Relaxed point defects in Ag2AlBS4 (I-4)

Each is one defect in a periodic cell, named by the atoms that it adds and removes. Nearby atoms may have rearranged, and its site needn't be the most stable one. Unless it was free, the lattice is the bulk crystal's, which may come from another functional.

One interstitial N atom (Ag12Al6B6NS24, charge -3), loosely relaxed in r2SCAN:
49
Lattice="-8.3845 2.7948 -4.7732 -2.7948 8.3845 4.7732 2.7948 8.3845 -4.7732" pbc="T T T"
Ag -5.62 11.077 -9.416
Ag -5.203 8.454 -6.98
Ag -5.402 13.927 -6.98
S -6.866 6.96 -6.081
S -4.01 10.37 -6.076
S -7.231 12.308 -5.997
Al -5.546 5.844 -4.803
Ag -2.932 8.483 -4.775
Al -5.66 11.258 -4.8
Al 0.026 11.163 -4.75
Ag -2.952 14.074 -4.729
S -6.611 15.221 -3.666
S -6.581 9.593 -3.617
S -6.544 4.178 -3.524
S -1.091 9.668 -3.5
S -4.625 12.765 -3.465
S 0.938 7.209 -3.409
S -4.454 7.134 -3.304
Ag -3.021 16.412 -2.497
B -5.543 2.942 -2.448
B -0.075 8.446 -2.351
B -5.507 8.496 -2.439
Ag -8.232 11.057 -2.441
Ag -2.695 11.322 -2.352
B -5.684 14.025 -2.449
Ag -2.53 5.612 -2.329
S -4.291 9.551 -1.457
S -9.997 9.469 -1.351
S -6.893 13.054 -1.35
S -4.275 3.864 -1.31
S -6.792 7.547 -1.277
S -1.322 13.142 -1.308
S -4.51 15.104 -1.345
S -1.308 7.556 -1.218
S -0.814 2.145 -0.774
Ag -0.237 5.525 -0.154
Ag -5.578 11.231 -0.091
Al -8.423 8.51 -0.05
Al -2.942 14.126 0.002
Ag -0.307 11.339 0.058
Al -3.076 8.53 0.264
S -3.49 6.356 0.778
S -3.844 12.539 1.116
S -7.44 10.082 1.208
S -1.674 4.15 1.526
S -1.632 9.824 1.481
N -4.254 9.138 1.556
B -2.753 5.534 2.309
B -3.382 9.859 2.301

One interstitial N atom (Ag12Al6B6NS24, charge -1), loosely relaxed in r2SCAN:
49
Lattice="-8.3845 2.7948 -4.7732 -2.7948 8.3845 4.7732 2.7948 8.3845 -4.7732" pbc="T T T"
Ag -5.662 8.452 -7.112
B -2.837 11.132 -7.122
Ag -5.722 13.979 -7.08
S -7.209 6.636 -6.018
S -4.082 10.154 -6.042
S -7.117 12.115 -6.033
Ag -2.771 8.339 -4.847
Al -5.702 5.619 -4.68
Ag -8.298 8.523 -4.74
Al -5.653 16.74 -4.732
Al -5.447 11.394 -4.572
S -0.912 9.557 -3.551
S -3.677 12.531 -3.57
S 1.035 7.101 -3.546
S -6.793 15.282 -3.457
S -6.667 4.049 -3.375
S -4.608 7.183 -3.449
S -6.533 9.7 -3.426
N -5.362 12.846 -3.42
B -5.804 13.875 -2.509
Ag -2.805 5.603 -2.438
B 0.074 8.334 -2.424
Ag -2.873 16.709 -2.381
B -5.622 8.404 -2.342
Ag -2.722 10.68 -2.316
Ag -8.36 11.191 -2.315
S -1.225 1.75 -1.357
S -4.272 3.751 -1.359
S -1.233 7.36 -1.353
S -4.416 14.877 -1.395
S -6.892 7.361 -1.29
S -9.892 9.428 -1.311
S -1.171 12.986 -1.335
S -6.987 12.998 -1.192
S -4.435 9.358 -1.116
Ag -5.311 5.788 -0.226
Ag 0.008 11.16 -0.159
Al -2.796 13.956 -0.115
Al -2.734 2.795 -0.032
Al -2.717 8.41 0.008
Ag -11.136 11.205 -0.012
Ag -5.663 11.282 0.033
S -1.739 4.389 1.237
S -3.78 12.423 1.246
S -3.73 6.898 1.322
S -7.415 9.921 1.295
S -1.714 9.983 1.28
B -2.753 5.613 2.376
B -2.78 11.191 2.362

One interstitial N atom (Ag12Al6B6NS24, charge +1), loosely relaxed in r2SCAN:
49
Lattice="-8.3845 2.7948 -4.7732 -2.7948 8.3845 4.7732 2.7948 8.3845 -4.7732" pbc="T T T"
Ag -5.639 13.998 -7.152
Ag -5.565 8.427 -7.068
B -2.871 11.167 -7.149
S -7.178 6.632 -6.06
S -7.147 12.181 -6.069
S -4.1 10.231 -5.996
Ag -2.816 8.347 -4.886
Al -5.641 5.611 -4.754
Ag -8.339 8.437 -4.755
Ag 2.784 8.398 -4.765
Al -5.642 16.741 -4.755
Al -5.597 11.336 -4.624
S -0.979 9.537 -3.558
S -6.648 4.053 -3.451
S 1.025 7.092 -3.492
S -4.579 7.168 -3.473
S -3.558 12.669 -3.508
S -6.729 15.187 -3.522
S -6.589 9.678 -3.438
N -5.171 12.792 -3.422
B -5.75 13.873 -2.497
Ag -2.768 5.59 -2.38
B 0.026 8.332 -2.418
B -5.587 8.417 -2.39
Ag -8.449 11.149 -2.34
Ag -2.885 16.772 -2.33
Ag -2.483 10.954 -2.062
S -4.299 3.761 -1.36
S -4.43 14.891 -1.396
S -1.236 1.763 -1.325
S -6.843 7.384 -1.287
S -1.241 7.363 -1.303
S -9.962 9.391 -1.286
S -6.928 12.923 -1.284
S -1.221 12.991 -1.273
S -4.357 9.433 -1.248
Ag -5.221 5.763 -0.379
Ag -0.047 11.139 -0.118
Al -2.757 2.769 -0.006
Al -2.763 8.399 0.019
Ag -5.681 11.179 0.031
Al -2.865 13.985 -0.035
S -1.783 4.369 1.264
S -3.804 6.886 1.339
S -7.453 9.911 1.318
S -1.754 9.964 1.293
S -3.834 12.396 1.252
B -2.786 5.598 2.359
B -2.801 11.19 2.374

One interstitial N atom (Ag12Al6B6NS24, charge -2, atomic moments summing to 0.8 μB), loosely relaxed in r2SCAN:
49
Lattice="-8.3845 2.7948 -4.7732 -2.7948 8.3845 4.7732 2.7948 8.3845 -4.7732" pbc="T T T"
Ag -5.647 11.025 -9.39
Ag -5.215 8.428 -6.91
S -6.887 6.899 -6.078
S -3.992 10.353 -6.065
S -7.213 12.317 -6.043
Al -5.54 5.788 -4.824
Ag -2.896 8.427 -4.801
Al -5.657 11.251 -4.815
Al -0.02 11.142 -4.748
S -6.612 9.601 -3.626
S -6.586 15.23 -3.617
S -6.543 4.127 -3.546
S -1.12 9.659 -3.471
S -4.6 12.773 -3.511
S -4.475 7.128 -3.36
S 0.91 7.188 -3.357
Ag -2.89 16.447 -2.555
B -5.523 8.482 -2.483
B -5.625 14.021 -2.457
B -5.54 2.915 -2.45
Ag -8.24 11.086 -2.385
Ag -2.725 11.373 -2.379
B -0.014 13.919 -2.366
Ag -8.246 5.599 -2.336
Ag -2.582 5.705 -2.345
B -0.102 8.445 -2.324
S -4.289 9.537 -1.531
S -4.417 15.099 -1.374
S -4.246 3.855 -1.344
S -6.787 7.511 -1.308
S -9.981 9.444 -1.302
S -6.821 13.036 -1.336
S -1.296 13.065 -1.201
S -1.328 7.545 -1.148
S -0.86 2.059 -0.775
Ag -0.204 5.509 -0.152
Ag -5.7 5.58 -0.126
Ag -5.522 11.204 -0.088
Al -8.386 8.476 -0.035
Ag -0.173 11.268 0.079
Al -2.935 14.091 0.052
Al -3.038 8.582 0.199
S -3.755 6.568 1.136
S -7.391 10.034 1.244
S -3.897 12.561 1.2
S -1.772 4.255 1.429
N -4.278 9.342 1.404
S -1.64 9.861 1.49
B -3.381 9.979 2.241

One interstitial N atom (Ag12Al6B6NS24, atomic moments summing to 0.7 μB), loosely relaxed in r2SCAN:
49
Lattice="-8.3845 2.7948 -4.7732 -2.7948 8.3845 4.7732 2.7948 8.3845 -4.7732" pbc="T T T"
Ag -5.652 8.4 -7.123
B -2.859 11.133 -7.15
Ag -5.661 13.992 -7.127
S -4.109 10.144 -6.083
S -7.124 12.157 -6.055
S -7.201 6.633 -6.027
Ag -2.773 8.351 -4.894
Ag -8.367 2.805 -4.775
Al -5.631 16.74 -4.755
Al -5.668 5.621 -4.715
Ag -8.332 8.477 -4.732
Al -5.497 11.345 -4.628
S -3.693 12.535 -3.632
S 1.016 7.109 -3.52
S -4.577 7.183 -3.479
S -0.966 9.55 -3.546
S -6.548 9.692 -3.451
S -6.742 15.232 -3.497
S -6.65 4.046 -3.425
N -5.313 12.806 -3.404
B -5.787 13.885 -2.478
Ag -2.804 5.608 -2.391
B 0.044 8.343 -2.414
B -5.584 8.425 -2.386
Ag -8.394 11.165 -2.336
Ag -2.881 16.758 -2.347
Ag -2.506 10.924 -2.089
S -4.407 14.873 -1.412
S -1.234 1.755 -1.324
S -4.309 3.743 -1.345
S -6.848 7.384 -1.305
S -1.235 7.368 -1.312
S -9.92 9.409 -1.297
S -1.195 13.007 -1.264
S -4.362 9.416 -1.216
S -6.954 12.96 -1.229
Ag -5.25 5.792 -0.31
Ag -0.029 11.132 -0.114
Al -2.76 2.779 -0.014
Al -2.748 8.406 0.022
Ag -5.654 11.213 0.028
Al -2.844 13.97 -0.049
S -1.777 4.374 1.261
S -3.777 6.896 1.346
S -7.42 9.917 1.291
S -1.745 9.969 1.304
S -3.821 12.413 1.273
B -2.774 5.606 2.379
B -2.8 11.188 2.381
